Relaxed crystal structures

SrVSi2O6 (C2/c), relaxed in r2SCAN:
{"group": "C2/c", "cell": {"a": 9.977, "b": 9.282, "c": 5.249, "beta": 103.8}, "sites": [["Sr", "4e", 0, 0.3024, 0.25], ["V", "4e", 0, 0.9086, 0.25], ["Si", "8f", 0.2853, 0.091, 0.2174], ["O", "8f", 0.1198, 0.082, 0.1464], ["O", "8f", 0.3563, 0.2433, 0.2947], ["O", "8f", 0.3468, 0.0155, 0.9799]]}

Sr2CaFeSi4O12 (C2), relaxed in r2SCAN:
{"group": "C2", "cell": {"a": 10.059, "b": 9.549, "c": 5.282, "beta": 103.02}, "sites": [["Sr", "2a", 0, 0.31, 0], ["Sr", "2b", 0, 0.6943, 0.5], ["Fe", "2a", 0, 0.8975, 0], ["Ca", "2b", 0, 0.0904, 0.5], ["Si", "4c", 0.2845, 0.0899, 0.976], ["Si", "4c", 0.284, 0.9103, 0.4677], ["O", "4c", 0.1215, 0.0839, 0.9237], ["O", "4c", 0.1207, 0.9076, 0.3838], ["O", "4c", 0.3606, 0.2362, 0.0489], ["O", "4c", 0.3576, 0.7658, 0.5529], ["O", "4c", 0.3377, 0.0175, 0.7266], ["O", "4c", 0.3485, 0.9842, 0.2328]]}

Sr2MgFeSi4O12 (I4), relaxed in r2SCAN:
{"group": "I4", "cell": {"a": 7.108, "c": 10.722}, "sites": [["Sr", "4b", 0, 0.5, 0], ["Mg", "2a", 0, 0, 0.118], ["Fe", "2a", 0, 0, 0.3874], ["Si", "8c", 0.1926, 0.2569, 0.7484], ["O", "8c", 0.0379, 0.7373, 0.7525], ["O", "8c", 0.1398, 0.7612, 0.3745], ["O", "8c", 0.1456, 0.7603, 0.1214]]}

Sr4La2Co2TiO11 (Immm), relaxed in r2SCAN:
{"group": "Immm", "cell": {"a": 11.2, "b": 3.794, "c": 13.089}, "sites": [["Ti", "2a", 0, 0, 0], ["Co", "4e", 0.3425, 0, 0], ["La", "4i", 0, 0, 0.3413], ["Sr", "8m", 0.3238, 0, 0.361], ["O", "4e", 0.1721, 0, 0], ["O", "2d", 0.5, 0, 0.5], ["O", "4f", 0.3732, 0.5, 0], ["O", "4i", 0, 0, 0.1551], ["O", "8m", 0.3521, 0, 0.1726]]}

Sr4YCuFe3O11 (I4mm), relaxed in r2SCAN:
{"group": "I4mm", "cell": {"a": 3.857, "c": 35.038}, "sites": [["Sr", "2a", 0, 0, 0.5], ["Sr", "2a", 0, 0, 0.3963], ["Sr", "2a", 0, 0, 0.6065], ["Sr", "2a", 0, 0, 0.8169], ["Y", "2a", 0, 0, 0.7125], ["Fe", "2a", 0, 0, 0.0561], ["Fe", "2a", 0, 0, 0.9399], ["Fe", "2a", 0, 0, 0.2694], ["Cu", "2a", 0, 0, 0.1686], ["O", "4b", 0, 0.5, 0.0459], ["O", "4b", 0, 0.5, 0.9492], ["O", "4b", 0, 0.5, 0.1769], ["O", "4b", 0, 0.5, 0.2585], ["O", "2a", 0, 0, 0.8853], ["O", "2a", 0, 0, 0.109], ["O", "2a", 0, 0, 0.3233]]}
